Relaxed surfaces of Co9Ge4B2 (I-42m)

Miller indices refer to the conventional cell with roughly a = 8.7 Å, c = 4.3 Å. A slab's termination, or an adsorbate's site, needn't be the most stable one. Unless it was free, the lattice is the bulk crystal's, which may come from another functional.

A (110) slab (4 B, 18 Co and 8 Ge atoms, net moment 18.7 μB), relaxed in r2SCAN with the first 18 atoms held:
30
Lattice="4.2686 0 0 2.1343 6.1278 0 0 0 24.8968" pbc="T T F"
Ge 2.989 2.007 5.653
Ge 5.123 4.121 5.653
Co 3.978 0 6.047
Co 1.02 2.308 7.141
Co 3.154 3.82 7.141
Ge 1.383 0 7.588
Co 3.238 1.422 8.085
Co 5.373 4.706 8.085
B 2.134 3.064 8.824
B 4.269 3.064 8.824
Co 1.1 1.379 9.583
Co 3.235 4.749 9.583
Ge 3.409 0 10.002
Co 3.168 2.305 10.509
Co 5.303 3.823 10.509
Co 2.134 0 11.888
Ge 0.859 1.886 11.888
Ge 2.994 4.242 11.888
Co 3.17 2.306 13.27
Co 5.304 3.822 13.27
Ge 3.364 0 13.793
Co 1.097 1.325 14.207
Co 3.231 4.802 14.207
B 4.279 3.046 14.906
B 2.145 3.082 14.906
Co 3.233 1.313 15.785
Co 5.368 4.814 15.785
Ge 1.104 0 16.427
Co 1.1 2.404 16.487
Co 3.234 3.723 16.487

A (110) slab with O added as an adsorbate (8 B, 36 Co, 16 Ge and 1 O atoms, net moment 37.1 μB), relaxed in r2SCAN with the first 36 atoms held:
61
Lattice="2.1343 6.1278 0 -8.5372 0 0 0 0 24.8968" pbc="T T F"
Ge -5.548 2.007 5.653
Ge -1.28 2.007 5.653
Ge -3.414 4.121 5.653
Ge 0.854 4.121 5.653
Co -4.559 0 6.047
Co -0.291 0 6.047
Co -7.517 2.308 7.141
Co -3.248 2.308 7.141
Co -5.383 3.82 7.141
Co -1.114 3.82 7.141
Ge -7.154 0 7.588
Ge -2.885 0 7.588
Co -5.299 1.422 8.085
Co -1.03 1.422 8.085
Co -3.164 4.706 8.085
Co 1.104 4.706 8.085
B -6.403 3.064 8.824
B -4.269 3.064 8.824
B -2.134 3.064 8.824
B 0 3.064 8.824
Co -7.437 1.379 9.583
Co -3.168 1.379 9.583
Co -5.303 4.749 9.583
Co -1.034 4.749 9.583
Ge -5.128 0 10.002
Ge -0.859 0 10.002
Co -5.369 2.305 10.509
Co -1.1 2.305 10.509
Co -3.235 3.823 10.509
Co 1.034 3.823 10.509
Co -6.403 0 11.888
Co -2.134 0 11.888
Ge -7.678 1.886 11.888
Ge -3.409 1.886 11.888
Ge -5.543 4.242 11.888
Ge -1.275 4.242 11.888
Co -5.381 2.284 13.25
Co -1.1 2.298 13.252
Co -3.229 3.805 13.304
Co 1.04 3.819 13.269
Ge -3.051 6.102 13.816
Ge 1.248 6.118 13.779
Co -7.446 1.333 14.196
Co -3.178 1.324 14.207
Co -5.285 4.783 14.23
Co -1.034 4.803 14.204
B -4.332 2.988 14.874
B -0.01 3.047 14.891
B -6.372 3.082 14.899
B -2.076 3.05 14.904
Co -5.327 1.321 15.768
Co -1.053 1.334 15.75
Co 1.119 4.792 15.773
Co -3.119 4.796 15.865
Ge -3.119 0.027 16.368
Ge -7.513 0.056 16.378
Co -7.438 2.44 16.481
Co -3.173 2.404 16.492
Co -1.004 3.73 16.496
Co -5.27 3.744 16.564
O -3.637 3.85 17.463

A (110) slab with O added as an adsorbate (8 B, 36 Co, 16 Ge and 1 O atoms, net moment 37.3 μB), relaxed in r2SCAN with the first 36 atoms held:
61
Lattice="2.1343 6.1278 0 -8.5372 0 0 0 0 24.8968" pbc="T T F"
Ge -5.548 2.007 5.653
Ge -1.28 2.007 5.653
Ge -3.414 4.121 5.653
Ge 0.854 4.121 5.653
Co -4.559 0 6.047
Co -0.291 0 6.047
Co -7.517 2.308 7.141
Co -3.248 2.308 7.141
Co -5.383 3.82 7.141
Co -1.114 3.82 7.141
Ge -7.154 0 7.588
Ge -2.885 0 7.588
Co -5.299 1.422 8.085
Co -1.03 1.422 8.085
Co -3.164 4.706 8.085
Co 1.104 4.706 8.085
B -6.403 3.064 8.824
B -4.269 3.064 8.824
B -2.134 3.064 8.824
B 0 3.064 8.824
Co -7.437 1.379 9.583
Co -3.168 1.379 9.583
Co -5.303 4.749 9.583
Co -1.034 4.749 9.583
Ge -5.128 0 10.002
Ge -0.859 0 10.002
Co -5.369 2.305 10.509
Co -1.1 2.305 10.509
Co -3.235 3.823 10.509
Co 1.034 3.823 10.509
Co -6.403 0 11.888
Co -2.134 0 11.888
Ge -7.678 1.886 11.888
Ge -3.409 1.886 11.888
Ge -5.543 4.242 11.888
Ge -1.275 4.242 11.888
Co -5.368 2.313 13.275
Co -1.098 2.307 13.266
Co -3.233 3.813 13.274
Co 1.046 3.812 13.274
Ge -2.998 6.126 13.757
Ge 1.232 6.124 13.791
Co -7.444 1.329 14.205
Co -3.164 1.342 14.239
Co -5.302 4.794 14.233
Co -1.013 4.79 14.199
B 0.006 3.04 14.905
B -6.376 3.089 14.919
B -4.271 3.052 14.91
B -2.128 3.076 14.908
Co -5.332 1.316 15.717
Co -3.16 4.801 15.71
Co -1.077 1.33 15.777
Co 1.128 4.789 15.777
Ge -5.321 6.127 16.39
Ge -1.009 6.107 16.387
Co -7.452 2.413 16.486
Co -1.043 3.706 16.488
Co -3.223 2.383 16.6
Co -5.267 3.713 16.611
O -4.251 3.028 17.87
